Relaxed surfaces of TiW2Re (Immm)

Miller indices refer to the conventional cell with roughly a = 3.1 Å, b = 4.4 Å, c = 9.0 Å. A slab's termination, or an adsorbate's site, needn't be the most stable one. Unless it was free, the lattice is the bulk crystal's, which may come from another functional.

A (001) slab (3 Re, 3 Ti and 6 W atoms), relaxed in PBEsol with the first 4 atoms held:
12
Lattice="3.1156 0 0 0 4.3828 0 0 0 25.9378" pbc="T T F"
W 0 2.191 11.834
W 1.558 0 11.91
Re 0 0 14.104
Ti 1.558 2.191 14.104
W 1.558 0 7.418
W 0 2.191 7.489
Ti 0 0 9.619
Re 1.558 2.191 9.642
W 1.558 0 16.305
W 0 2.191 16.371
Re 1.558 2.191 18.43
Ti 0 0 18.608

A (112) slab (7 Re, 7 Ti and 14 W atoms), relaxed in PBEsol:
28
Lattice="5.2111 0 0 0.9118 5.2995 0 0 0 28.021" pbc="T T F"
Ti 4.257 1.986 7.359
W 1.816 3.304 7.435
W 1.516 0.646 7.469
Re 4.744 4.626 7.509
W 0.024 0.02 9.571
Re 2.891 1.333 9.596
W 0.541 2.648 9.605
Ti 3.343 3.967 9.588
Ti 1.499 0.677 11.808
W 4.304 2.003 11.79
Re 1.959 3.327 11.803
W 4.822 4.644 11.821
Re 0.118 0.018 14.011
W 2.985 1.338 14.028
Ti 0.574 2.668 14.011
W 3.373 3.998 13.993
W 1.537 0.692 16.2
Re 4.399 2.009 16.218
W 2.054 3.333 16.231
Ti 4.859 4.659 16.213
W 0.212 0.017 18.45
Ti 3.016 1.369 18.433
W 0.607 2.689 18.416
Re 3.468 4.003 18.425
Re 1.615 0.71 20.512
W 4.542 2.032 20.586
W 4.842 4.69 20.552
Ti 2.101 3.35 20.662

A (011) slab (4 Re, 4 Ti and 8 W atoms), relaxed in PBEsol with the first 6 atoms held:
16
Lattice="3.1156 0 0 1.5578 4.9728 0 0 0 29.4769" pbc="T T F"
Re 1.558 2.897 12.271
W 3.116 0.928 13.238
Ti 3.116 3.863 14.238
W 1.558 1.825 15.239
Re 1.558 4.829 16.205
W 3.116 2.859 17.172
W 3.116 2.846 7.526
Re 1.558 1.018 8.365
W 1.558 3.963 9.275
Ti 3.116 1.925 10.32
W 3.116 4.859 11.304
Ti 1.558 0.832 18.159
W 1.558 3.768 19.166
Re 3.116 1.769 20.155
W 3.116 4.758 21.068
Ti 1.558 2.724 21.984

A (010) slab (7 Re, 7 Ti and 14 W atoms), relaxed in PBEsol:
28
Lattice="3.1156 0 0 0 8.9277 0 0 0 27.8885" pbc="T T F"
Ti 0 0 7.368
W 1.558 2.332 7.44
W 1.558 6.595 7.44
Re 0 4.464 7.508
Re 1.558 0 9.523
W 0 2.196 9.552
Ti 1.558 4.464 9.6
W 0 6.731 9.552
Ti 0 0 11.741
W 1.558 2.264 11.753
Re 0 4.464 11.769
W 1.558 6.664 11.753
Re 1.558 0 13.944
W 0 2.185 13.944
Ti 1.558 4.464 13.944
W 0 6.743 13.944
Ti 0 0 16.148
W 1.558 2.264 16.135
Re 0 4.464 16.12
W 1.558 6.664 16.135
W 0 2.196 18.336
Ti 1.558 4.464 18.288
W 0 6.731 18.336
Re 1.558 0 18.366
W 1.558 2.332 20.449
Re 0 4.464 20.38
W 1.558 6.595 20.449
Ti 0 0 20.52

A (110) slab (6 Re, 6 Ti and 12 W atoms), relaxed in PBEsol with the first 8 atoms held:
24
Lattice="5.2111 0 0 -2.4366 4.6063 0 0 0 28.7065" pbc="T T F"
W 2.82 0.431 12.449
W -0.938 2.694 12.449
Ti 0.02 0.033 13.718
Re 1.407 2.336 13.718
W 3.752 1.977 14.988
W -0.007 4.241 14.988
Ti 0.951 1.579 16.258
Re 2.338 3.882 16.258
W 3.653 1.894 7.507
W -0.034 4.115 7.507
Ti 0.917 1.523 8.564
Re 2.311 3.837 8.615
W 3.338 1.169 9.897
W -0.528 3.497 9.897
Re 0.479 0.795 11.158
Ti 1.87 3.105 11.182
W 3.359 1.177 17.537
W -0.53 3.52 17.537
Re 0.492 0.817 18.783
Ti 1.886 3.13 18.808
W 2.837 0.484 20.082
W -0.899 2.734 20.082
Re 1.466 2.433 21.098
Ti 0.106 0.176 21.254

A (015) slab (14 Re, 14 Ti and 28 W atoms), relaxed in PBEsol:
56
Lattice="3.1156 0 0 0 23.663 0 0 0 26.3151" pbc="T T F"
Ti 0 0.112 7.482
W 0 6.988 8.016
W 1.558 18.83 7.986
Re 1.558 1.937 8.296
Re 0 13.841 8.413
W 1.558 8.92 8.637
W 0 20.752 8.597
Ti 0 4.016 8.917
Ti 1.558 15.829 8.936
W 0 10.966 9.453
W 1.558 22.796 9.484
Re 1.558 6.088 9.866
Re 0 17.919 9.85
W 1.558 13.027 10.231
W 0 1.209 10.268
Ti 0 8.135 10.702
Ti 1.558 19.961 10.692
W 1.558 3.227 11.109
W 0 15.046 11.114
Re 1.558 10.154 11.501
Re 0 21.999 11.53
W 0 5.256 11.884
W 1.558 17.088 11.871
Ti 0 12.176 12.326
Ti 1.558 0.36 12.358
W 1.558 7.258 12.793
W 0 19.091 12.778
Re 0 2.381 13.162
Re 1.558 14.2 13.153
W 0 9.323 13.522
W 1.558 21.153 13.537
Ti 1.558 4.405 13.989
Ti 0 16.221 13.957
W 1.558 11.325 14.431
W 0 23.157 14.444
Re 0 6.427 14.814
Re 1.558 18.245 14.785
W 1.558 1.535 15.202
W 0 13.354 15.206
Ti 1.558 8.446 15.613
Ti 0 20.283 15.623
W 1.558 15.372 16.047
W 0 3.554 16.085
Re 0 10.493 16.449
Re 1.558 22.325 16.465
W 0 17.448 16.831
W 1.558 5.616 16.862
Ti 0 0.752 17.379
Ti 1.558 12.565 17.398
W 0 7.661 17.678
W 1.558 19.492 17.718
Re 1.558 2.74 17.902
Re 0 14.644 18.019
W 1.558 9.593 18.299
W 0 21.414 18.329
Ti 1.558 16.469 18.834

A (114) slab (14 Re, 14 Ti and 28 W atoms), relaxed in PBEsol:
56
Lattice="5.3774 0 0 1.8431 13.5232 0 0 0 26.475" pbc="T T F"
Ti 1.787 1.913 7.473
Re 4.48 2.049 7.612
W 5.387 4.284 8.269
W 2.681 4.399 8.321
W 6.245 11.104 8.347
W 3.536 11.19 8.376
Ti 5.377 0.02 9.004
Ti 6.287 6.762 8.995
Re 2.704 0.003 9.078
Re 3.61 6.737 9.151
W 4.541 9.124 9.785
W 3.589 2.413 9.896
W 0.915 2.454 9.942
W 1.858 9.205 9.866
Re 1.804 4.858 10.73
Ti 4.509 4.863 10.734
Re 2.734 11.625 10.716
Ti 5.439 11.614 10.707
W 1.798 0.497 11.549
W 2.724 7.262 11.508
W 4.498 0.539 11.607
W 5.423 7.311 11.564
Ti 2.685 2.939 12.433
Re 5.376 2.948 12.428
Ti 3.616 9.704 12.372
Re 6.311 9.704 12.379
W 0.905 5.354 13.215
W 1.823 12.116 13.229
W 4.514 12.155 13.246
W 3.589 5.395 13.26
Ti 1.809 7.809 14.042
Re 4.496 7.8 14.047
Ti 0.877 1.044 14.103
Re 3.56 1.044 14.096
W 4.448 3.437 14.911
W 5.374 10.209 14.868
W 2.696 10.251 14.926
W 1.77 3.486 14.967
Re 2.69 5.89 15.745
Ti 5.362 5.885 15.741
Re 3.603 12.646 15.759
Ti 6.276 12.657 15.768
W 3.579 8.295 16.533
W 2.636 1.543 16.609
W 6.282 8.335 16.579
W 5.33 1.624 16.69
Re 0.884 4.011 17.324
Re 1.79 10.745 17.397
Ti 3.584 3.986 17.48
Ti 4.494 10.729 17.471
W 2.801 13.082 18.099
W 5.469 13.167 18.128
W 1.813 6.349 18.154
W 4.484 6.464 18.206
Re 5.392 8.699 18.863
Ti 2.707 8.835 19.002

A (103) slab (14 Re, 14 Ti and 28 W atoms), relaxed in PBEsol:
56
Lattice="6.8241 0 0 2.8149 8.3014 0 0 0 29.8038" pbc="T T F"
Ti 6.809 -0.001 7.566
W 4.058 3.263 8.129
W 5.44 7.41 8.119
Re 6.519 2.391 8.6
Re 7.925 6.59 8.596
W 2.163 1.574 8.969
W 3.572 5.741 8.962
Ti 6.11 4.863 9.444
Ti 4.703 0.73 9.467
W 1.832 4.007 9.976
W 3.241 8.157 10.113
Re 4.327 3.165 10.582
Re 5.729 7.311 10.589
W 6.838 2.318 11.112
W 8.241 6.453 11.107
Ti 2.557 1.465 11.666
Ti 3.96 5.582 11.663
W 5.095 0.586 12.245
W 6.513 4.736 12.22
Re 2.189 3.887 12.748
Re 3.603 8.033 12.76
W 4.698 3.035 13.272
W 6.106 7.186 13.272
Ti 7.247 2.176 13.837
Ti 8.654 6.317 13.835
W 2.975 1.307 14.391
W 4.385 5.453 14.389
Re 5.477 0.457 14.902
Re 6.884 4.608 14.902
W 2.559 3.762 15.415
W 3.97 7.908 15.412
Ti 5.115 2.898 15.969
Ti 6.522 7.04 15.966
W 0.838 2.03 16.532
W 2.246 6.18 16.532
Re 3.341 1.182 17.044
Re 4.755 5.328 17.056
W 5.859 0.328 17.559
W 7.256 4.479 17.583
Ti 2.984 3.633 18.141
Ti 4.387 7.75 18.138
W 5.528 2.762 18.697
W 6.931 6.897 18.692
Re 1.216 1.904 19.214
Re 2.618 6.05 19.222
W 3.703 1.059 19.691
W 5.112 5.208 19.828
Ti 6.251 0.184 20.337
Ti 7.658 4.352 20.359
W 3.372 3.474 20.842
W 4.781 7.641 20.835
Re 5.843 2.625 21.207
Re 7.249 6.824 21.204
W 1.504 1.805 21.684
W 2.886 5.953 21.674
Ti 4.145 0.914 22.237
